Relaxed structures: amorphous As35Sb25S24Te16

A learned potential made each cell by melting and quenching, and DFT then relaxed it at 0 K.

A cell of the glass, with its volume free (35 As, 24 S, 25 Sb and 16 Te atoms), relaxed in r2SCAN+rVV10:
100
Lattice="14.1842 0 0 0 14.1842 0 0 0 14.1842" pbc="T T T"
S 10.599 10.772 0.001
S 6.378 11.375 0.044
Sb 10.197 13.921 0.144
Te 3.82 8.588 0.407
S 13.809 0.158 0.631
As 0.264 6.954 0.691
Sb 12.895 10.581 1.018
Sb 4.046 11.339 1.075
Sb 3.744 2.6 1.337
S 7.811 8.452 1.255
Sb 13.017 2.333 1.39
S 4.444 0.247 1.592
As 12.377 7.989 1.553
S 8.132 14.126 1.572
As 1.589 8.901 1.731
Sb 7.788 10.736 2.159
Te 7.008 5.059 2.572
As 0.139 5.403 2.63
Sb 1.194 13.712 2.652
As 11.498 0.712 2.84
S 1.582 2.071 2.856
As 2.529 5.496 2.927
Sb 5.417 8.027 3.316
Sb 9.504 6.158 3.36
S 5.736 10.56 3.528
Te 11.723 11.437 3.921
Te 13.102 7.448 4.094
Te 2.549 8.208 4.094
Sb 5.255 14.077 4.068
S 5.357 2.381 4.314
Te 10.258 2.412 4.334
Te 9.206 8.749 4.585
Sb 13.181 13.828 4.611
S 3.044 13.719 4.922
S 13.731 2.84 5.14
S 2.78 4.825 5.056
As 8.477 0.732 5.275
Sb 2.059 2.449 5.358
Te 1.378 11.089 5.547
S 8.944 5.207 5.587
S 5.654 7.292 5.735
Sb 12.978 10.079 6.163
Sb 5.934 3.444 6.483
As 9.763 13.12 6.48
Sb 7.951 7.253 6.607
As 7.783 11.581 6.678
Sb 12.309 3.588 7.007
As 6.14 13.421 6.95
As 8.241 2.228 7.216
Te 13.137 6.315 7.16
As 4.784 10.141 7.222
S 12.774 12.143 7.67
S 4.398 2.065 7.856
As 0.976 0.697 7.978
As 0.784 12.353 7.989
As 2.997 8.651 8.156
As 4.274 12.378 8.207
Te 2.237 4.771 8.441
Te 10.45 9.673 8.43
As 12.896 1.417 8.622
As 7.313 0.526 8.714
As 4.838 7.05 8.689
As 6.28 9.087 8.942
As 9.508 13.625 8.903
As 8.375 11.343 9.119
S 14.089 9.414 9.173
Sb 10.278 6.886 9.356
S 6.964 4.087 9.68
Sb 0.501 6.828 9.697
Sb 5.207 2.412 10.21
S 10.754 4.053 10.338
As 2.842 9.828 10.313
As 1.627 0.753 10.419
Te 5.648 12.389 10.458
As 3.42 4.438 10.706
Sb 12.353 10.169 10.738
As 13.646 1.803 10.949
As 8.044 7.196 10.943
As 0.625 12.679 10.925
As 5.226 9.869 11.016
As 14.125 4.235 11.1
As 4.495 6.616 11.101
Te 12.245 13.04 11.314
Sb 8.557 3.303 11.533
As 2.38 7.784 11.59
Te 12.037 7.308 11.707
S 8.509 9.188 11.909
As 11.946 4.637 12.211
S 8.684 13.695 12.327
As 8.69 5.675 12.823
Sb 1.806 4.468 13.005
S 0.053 10.033 12.955
S 3.24 11.978 12.976
Te 5.998 2.953 13.422
As 1.036 12.132 13.354
S 2.218 2.134 13.6
Sb 6.69 13.94 13.791
Sb 9.843 8.417 13.85
Te 10.523 2.543 14.075
Sb 6.318 5.697 14.073

A cell of the glass, with its volume free (35 As, 24 S, 25 Sb and 16 Te atoms), relaxed in r2SCAN+rVV10:
100
Lattice="14.3379 0 0 0 14.3379 0 0 0 14.3379" pbc="T T T"
Te 11.629 3.112 0.017
As 11.715 8.352 0.048
Te 2.498 10.285 0.47
As 7.524 1.065 0.844
Sb 6.983 3.716 0.8
As 10.902 13.89 0.852
S 1.24 3.603 0.995
Sb 13.156 1.008 1.278
Sb 1.251 6.01 1.291
Sb 3.417 2.67 1.894
As 11.592 11.788 2.093
As 9.606 1.186 2.208
Sb 3.507 12.408 2.208
As 12.514 8.336 2.37
Te 6.087 10.595 2.496
Te 13.057 5.781 2.555
S 9.58 10.855 2.556
Sb 9.337 5.553 2.878
Te 0.756 13.261 2.869
S 4.24 4.611 3.177
S 8.236 7.734 3.2
Sb 0.577 10.276 3.334
Te 5.533 0.456 3.492
Sb 4.112 8.747 3.555
Te 12.648 2.162 3.864
Sb 10.267 8.896 3.954
Sb 8.518 13.839 4.04
S 7.831 4.065 4.087
S 2.943 10.889 4.246
S 1.408 7.86 4.497
Sb 2.108 4.677 4.68
S 10.913 12.97 4.829
S 2.453 2.24 5.064
S 10.57 5.807 5.056
S 13.569 10.584 5.374
Sb 4.895 2.294 5.513
Sb 12.927 14.212 5.471
Sb 13.565 7.493 5.622
S 8.738 1.262 5.721
S 5.273 8.314 5.675
As 9.158 4.245 5.966
S 7.679 12.101 6.515
S 1.856 13.174 6.528
Te 13.811 4.751 6.563
As 4.152 13.049 6.585
As 3.482 5.232 6.948
Sb 9.963 11.397 6.972
As 3.552 7.721 7.053
As 7.556 5.689 7.248
Sb 0.931 10.327 7.257
S 4.746 0.686 7.464
Sb 8.031 0.023 7.741
As 0.354 1.581 7.71
S 14.043 8.237 7.896
S 8.557 9.265 7.966
Sb 12.07 1.447 8.107
As 13.501 12.085 8.329
As 10.295 7.992 8.355
S 4.479 11.761 8.449
S 10.188 13.318 8.549
Te 6.664 3.636 8.625
As 10.648 4.158 8.646
Sb 1.33 5.407 8.617
As 1.082 13.719 8.608
As 5.181 7.527 8.999
As 9.003 6.034 9.184
As 8.919 2.473 9.367
Te 1.594 2.788 9.685
As 4.297 13.293 10.106
S 4.213 5.949 10.321
Te 1.872 9.31 10.281
S 6.478 13.806 10.388
As 4.434 9.39 10.521
Te 12.193 5.106 10.653
As 7.264 10.549 10.808
As 13.235 11.563 10.765
As 13.187 9.048 10.905
Te 12.126 0.776 10.966
Te 10.624 8.586 11.031
As 9.619 11.088 11.276
As 1.304 11.735 11.254
Sb 7.438 7.971 11.689
Sb 5.834 1.305 11.923
Sb 9.488 2.891 12.099
Sb 13.503 2.996 12.073
As 4.172 11.894 12.178
Sb 4.622 7.418 12.338
As 8.244 0.651 12.895
Te 0.478 6.268 12.887
As 6.507 11.689 12.911
S 7.793 4.503 12.979
As 13.921 8.71 13.303
Te 1.862 0.357 13.386
As 4.372 13.897 13.591
As 9.3 10.932 13.688
Sb 0.604 12.148 13.883
As 8.322 8.663 14.135
As 11.694 10.798 14.106
S 4.723 3.387 14.206
As 6.071 9.638 14.307

A cell of the glass, with its volume free (35 As, 24 S, 25 Sb and 16 Te atoms), relaxed in r2SCAN+rVV10:
100
Lattice="14.3109 0 0 0 14.3109 0 0 0 14.3109" pbc="T T T"
Te 3.089 7.452 0.036
Sb 14.274 4.297 0.063
S 10.816 6.3 0.136
As 4.245 11.337 0.116
S 1.123 14.149 0.054
Sb 12.285 8.271 0.233
As 1.343 9.038 1.258
As 8.703 0.635 1.379
Te 4.555 0.84 1.495
As 6.204 12.165 1.475
Sb 9.453 12.323 1.509
S 11.913 12.298 1.454
As 11.581 2.992 1.596
Sb 9.189 6.564 1.947
As 2.693 11.84 2.009
As 14.023 2.439 2.1
Te 14 7.271 2.266
Te 6.456 3.882 2.519
Sb 5.517 6.608 2.55
S 10.071 8.742 2.604
Te 6.428 9.833 2.696
S 10.157 1.662 2.85
As 4.622 13.072 3.085
As 2.838 9.674 3.167
Sb 12.342 14.058 3.206
Sb 3.104 3.802 3.478
S 3.285 6.259 3.563
S 14.234 12.547 3.87
Te 10.355 5.138 4.136
As 1.685 13.902 4.169
Te 0.336 3.82 4.287
Te 7.182 0.795 4.535
Sb 8.17 11.144 4.467
S 6.874 6.972 4.666
S 10.718 13.044 4.872
Sb 7.647 4.604 5.033
As 1.213 10.355 4.953
Sb 9.639 8.574 5.082
Te 12.307 9.675 5.29
As 4.499 3.703 5.805
As 2.707 12.281 5.825
Sb 4.742 1.04 5.945
S 13.055 0.903 5.958
Sb 13.441 7.168 6.003
As 0.976 0.92 6.243
S 6.477 11.737 6.187
Te 1.838 8.155 6.409
S 9.53 2.37 6.634
Sb 12.528 12.8 6.556
Sb 5.402 9.606 6.739
Sb 8.379 0.243 7.075
S 1.398 13.258 7.431
Te 2.653 3.904 7.656
S 6.072 1.06 8.047
As 9.446 5.651 8.181
Te 7.683 8.703 8.188
Sb 11.038 3.432 8.287
S 11.08 13.216 8.551
As 13.367 6.743 8.665
As 11.012 9.301 8.671
Sb 1.814 10.135 8.726
S 4.325 10.598 8.685
S 4.941 6.418 9.058
As 13.398 9.124 9.243
S 13.872 1.014 9.288
As 8.104 11.053 9.33
As 4.461 4.191 9.548
As 11.055 6.985 9.538
Sb 4.262 13.853 9.525
Sb 13.339 12.977 9.803
As 7.712 3.121 10.203
S 0.716 3.949 10.39
As 8.485 5.42 10.43
As 10.052 2.258 10.467
As 1.86 8.098 10.501
S 3.586 1.568 10.626
As 6.491 6.938 10.617
As 10.154 10.525 10.626
As 6.397 10.804 11.088
Te 1.935 12.294 11.066
Sb 0.965 1.632 11.251
Sb 2.692 5.063 11.46
Te 6.283 13.412 11.527
As 14.176 9.09 11.597
As 10.873 4.114 11.927
S 9.473 8.764 11.886
S 12.516 13.23 12.098
Sb 3.654 9.147 12.225
As 12.865 2.706 12.637
As 7.052 3.038 12.589
S 13.395 7.207 12.56
Te 5.832 5.426 12.773
Sb 7.846 9.986 13.252
S 9.164 12.053 13.397
Sb 0.098 12.193 13.352
As 9.68 1.089 13.496
Sb 3.521 13.819 13.469
Te 2.576 3.299 13.747
As 9.228 3.518 13.714
As 12 1.158 14.293

A cell of the glass, with its volume free (35 As, 24 S, 25 Sb and 16 Te atoms), relaxed in r2SCAN+rVV10:
100
Lattice="14.2799 0 0 0 14.2799 0 0 0 14.2799" pbc="T T T"
Sb 10.112 12.184 0.101
S 10.192 0.377 0.225
As 5.043 6.627 0.193
As 0.319 5.665 0.702
Te 2.744 8.785 0.982
As 0.138 3.216 1.106
Te 8.013 3.257 1.125
Sb 5.083 10.551 1.065
S 8.859 6.536 1.205
S 4.852 0.659 1.257
Te 7.651 12.169 1.442
As 1.163 10.804 1.602
As 12.067 2.832 1.798
Te 13.253 13.652 1.872
Sb 4.163 2.842 2.154
Te 12.702 8.443 2.223
As 11.558 11.749 2.381
Sb 6.412 6.385 2.522
As 1.64 1.956 2.693
Sb 8.814 9.486 2.903
As 2.57 12.356 2.919
As 13.781 6.166 2.981
S 6.35 8.864 3.021
As 11.727 4.751 3.307
Sb 8.992 1.938 3.418
As 0.45 9.465 3.522
As 6.718 0.574 3.834
Te 3.839 6.17 4.046
As 0.504 13.276 4.007
Te 10.263 12.905 4.37
Sb 1.243 3.785 4.638
Te 9.56 7.323 4.587
As 13.524 11.254 4.711
As 5.383 2.417 4.805
S 8.465 3.937 4.777
As 3.566 0.908 5.011
Sb 3.291 10.742 4.979
S 5.591 11.671 4.974
Te 12.787 3.1 5.094
As 8.869 10.863 5.212
As 7.69 14.27 6.014
S 2.074 2.095 6.239
Sb 5.706 6.254 6.191
As 10.504 9.187 6.152
As 2.098 12.478 6.726
As 5.645 13.049 6.731
As 0.407 10.692 6.832
Sb 9.251 3.073 6.965
S 1.197 6.945 7.003
S 11.865 6.07 7.098
S 4.787 8.405 7.057
S 7.062 1.788 7.312
Te 13.323 0.061 7.37
S 4.341 4.649 7.519
S 9.189 8.717 7.957
As 12.921 11.847 8.12
S 8.449 5.019 8.171
Te 7.063 11.577 8.435
Sb 3.074 7.497 8.59
Sb 13.821 6.291 8.69
Sb 10.314 6.723 8.888
As 3.226 11.912 8.899
S 9.624 0.187 9.04
Sb 1.458 3.259 9.294
S 12.742 8.464 9.269
As 1.994 9.853 9.326
Sb 5.669 3.668 9.384
Te 3.697 1.58 9.693
S 11.787 2.956 9.767
Sb 13.7 1.276 9.877
Sb 7.402 13.919 9.99
As 6.332 7.04 10.142
Sb 10.315 11.572 10.254
As 1.562 13.211 10.288
As 13.932 11.552 10.356
Sb 10.526 1.283 11.096
As 4.724 5.452 11.206
Sb 5.682 9.42 11.25
S 12.247 12.769 11.408
S 10.432 9.499 11.532
Te 1.393 7.203 11.587
S 8.385 2.371 11.712
Sb 12.952 8.703 11.735
Sb 2.826 9.586 11.838
S 8.531 12.55 11.761
Te 0.857 4.049 11.94
Te 8.247 6.3 11.85
S 12.124 6.356 11.967
As 2.118 12.739 12.725
Te 4.733 12.437 12.762
As 6.252 4.912 13.107
Sb 4.342 1.365 13.221
As 13.64 2.29 13.223
S 1.996 0.633 13.387
Sb 7.899 0.937 13.765
As 11.555 3.592 13.764
As 6.188 8.676 13.759
Sb 8.87 8.338 13.945
S 3.711 3.688 14.074
As 12.221 5.935 14.171

A cell of the glass, with its volume free (35 As, 24 S, 25 Sb and 16 Te atoms), relaxed in r2SCAN+rVV10:
100
Lattice="14.17 0 0 0 14.17 0 0 0 14.17" pbc="T T T"
S 1.387 6.382 0.65
S 2.401 9.739 0.652
Te 12.267 0.818 0.78
Te 8.206 5.434 1.042
Sb 3.525 7.619 0.976
As 4.713 0.975 1.135
S 11.911 7.165 1.222
Sb 0.599 2.079 1.336
Te 3.677 3.434 1.312
Sb 0.053 8.371 1.288
As 9.039 9.329 1.471
Te 7.24 1.668 1.581
Sb 6.474 9.912 2.153
Sb 1.387 12.228 2.325
S 6.939 12.341 2.283
Sb 9.355 12.858 2.341
S 11.363 3.705 2.438
As 8.863 7.241 2.71
As 5.182 4.62 3.183
As 11.291 6.625 3.279
As 12.122 10.554 3.3
As 3.915 12.146 3.309
As 1.51 0.536 3.421
Sb 13.65 3.875 3.387
As 3.991 0.465 3.47
S 3.652 7.672 3.462
As 9.689 10.491 3.547
As 10.156 2.38 3.815
As 6.569 2.628 3.9
As 0.286 7.416 4.199
As 2.112 9.145 4.219
As 8.461 4.172 4.268
S 6.644 9.623 4.609
As 12.313 8.544 4.694
S 3.757 4.718 4.945
Sb 7.11 7.23 4.878
S 13.294 2.199 5.159
Sb 12.09 12.332 5.385
S 0.224 11.505 5.588
Te 3.759 11.893 5.925
As 11.289 2.723 6.019
Sb 6.847 12.948 5.966
S 9.182 13.953 6.055
S 11.504 4.969 6.168
S 9.063 7.654 6.303
Sb 4.71 3.044 6.497
S 7.993 3.973 6.533
Sb 1.302 13.556 6.582
Te 0.627 6.518 6.65
S 2.41 2.184 6.937
Sb 2.392 8.784 6.916
S 11.039 10.924 7.094
Te 4.798 7.404 7.177
Sb 12.884 9.267 7.423
Sb 9.545 5.617 7.626
S 6.165 0.377 7.709
Te 7.496 10.878 7.839
Sb 8.562 1.012 8.125
Te 13.017 0.486 8.28
S 11.505 7.704 8.799
As 4.909 4.383 8.877
As 2.012 2.441 9.142
As 2.486 4.851 9.092
Te 1.614 12.078 9.111
As 11.17 3.416 9.603
As 5.632 10.725 9.621
S 7.625 7.538 9.682
As 13.379 4.58 9.834
As 4.397 2.089 9.882
S 8.903 13.49 9.904
Sb 5.2 7.85 10.053
Sb 10.423 9.528 10.187
Sb 4.194 12.964 10.235
As 12.976 10.565 10.271
As 0.204 14.018 10.402
Te 1.506 7.752 10.51
Te 7.614 3.116 10.603
As 12.391 12.755 11.214
As 10.33 5.046 11.305
As 11.495 1.796 11.449
As 7.266 11.008 11.509
As 12.532 6.198 11.558
As 0.171 3.32 11.749
Sb 8.994 0.884 11.813
Sb 2.321 5.05 11.775
As 0.596 9.827 11.878
S 3.78 2.584 11.988
Sb 8.157 6.921 12.105
S 5.313 5.853 12.275
S 10.189 8.394 12.316
Sb 3.719 11.474 12.768
Te 6.184 13.043 12.829
Sb 5.938 3.649 12.911
Te 6.135 9.057 12.857
As 10.833 3.464 13.178
S 13.213 9.071 13.304
As 13.064 4.587 13.463
Te 9.932 12.142 13.805
Sb 12.817 12.383 13.896
Te 2.036 13.441 13.944

A cell of the glass, with its volume free (35 As, 24 S, 25 Sb and 16 Te atoms), relaxed in r2SCAN+rVV10:
100
Lattice="14.3338 0 0 0 14.3338 0 0 0 14.3338" pbc="T T T"
Te 14.115 7.406 0.025
Sb 11.761 9.889 0.265
Te 7.816 0.224 0.855
Te 9.426 11.391 1.015
Sb 10.627 0.036 1.087
As 5.403 5.073 1.053
Sb 3.942 12.425 1.116
As 9.556 6.509 1.44
S 11.005 2.482 1.51
As 7.737 2.768 1.502
S 2.569 10.404 1.517
S 0.163 3.567 1.778
As 1.683 1.874 1.881
S 12.962 11.134 2.063
As 14.248 0.114 2.166
As 5.351 2.833 2.165
Te 7.964 8.514 2.171
As 0.258 7.961 2.58
Sb 4.32 8.96 2.585
Te 2.443 6.574 2.98
Te 6.299 11.328 2.996
Sb 12.849 2.272 3.121
S 3.398 13.797 3.085
As 8.322 5.282 3.228
Sb 10.953 11.534 3.482
S 10.727 13.98 3.568
Te 13.03 6.218 3.879
As 6.576 6.993 3.881
Sb 1.207 13.41 4.332
As 7.96 2.354 4.506
As 5.824 3.587 4.479
As 11.114 7.905 4.472
Sb 1.076 10.472 4.565
As 3.54 9.673 5.036
As 9.73 5.98 5.222
As 6.733 0.288 5.269
Sb 4.861 12.045 5.293
As 4.67 1.658 5.63
S 1.258 4.163 5.551
S 13.073 12.315 5.642
Sb 8.585 9.785 5.697
Sb 1.592 6.609 5.89
As 7.739 7.212 6.088
As 13.566 3.747 6.47
Te 0.11 1.287 6.599
S 3.859 5.995 6.706
As 8.708 2.925 6.815
As 11.921 8.37 6.806
Sb 12.043 14.206 6.793
Sb 4.808 8.238 7.335
Te 6.79 11.22 7.337
S 10.362 9.888 7.432
Sb 0.498 10.989 7.374
As 7.617 0.761 7.598
As 6.698 4.22 7.598
S 2.126 12.835 7.817
As 5.529 2.06 7.951
Te 11.128 6.201 8.156
S 0.41 6.276 8.422
Te 2.441 9.042 8.707
As 14.058 4.127 8.903
S 11.021 2.271 9.173
S 1.844 3.414 9.254
As 12.417 13.201 9.315
Sb 2.613 5.803 9.576
S 5.483 7.607 9.747
As 10.319 0.171 9.796
S 13.408 9.132 9.924
As 13.894 0.665 10.044
As 7.425 4.252 9.953
Sb 7.815 6.928 10.082
S 5.405 13.026 10.087
Sb 1.998 13.79 10.081
Sb 5.255 10.569 10.42
Sb 12.508 6.976 10.612
As 8.01 10.291 10.571
Sb 11.438 10.361 10.83
S 5.366 4.367 10.862
Sb 4.803 1.937 10.985
S 7.17 1.372 11.194
Sb 10.571 3.203 11.464
S 8.683 12.246 11.463
S 1.151 6.22 11.603
Te 1.981 11.434 11.695
S 10.743 8.205 11.929
As 10.709 0.612 12.212
Sb 6.587 13.448 12.209
As 13.201 0.802 12.427
Te 13.146 3.446 12.546
As 7.025 7.034 12.653
S 12.474 11.416 12.817
As 7.951 9.311 12.882
Sb 2.417 7.4 13.309
Te 5.533 10.296 13.293
S 4.479 1.311 13.537
Sb 2.044 1.437 13.518
As 8.805 5.554 13.588
As 6.941 3.929 13.804
Te 3.25 4.785 13.918
Te 1.337 12.969 13.989
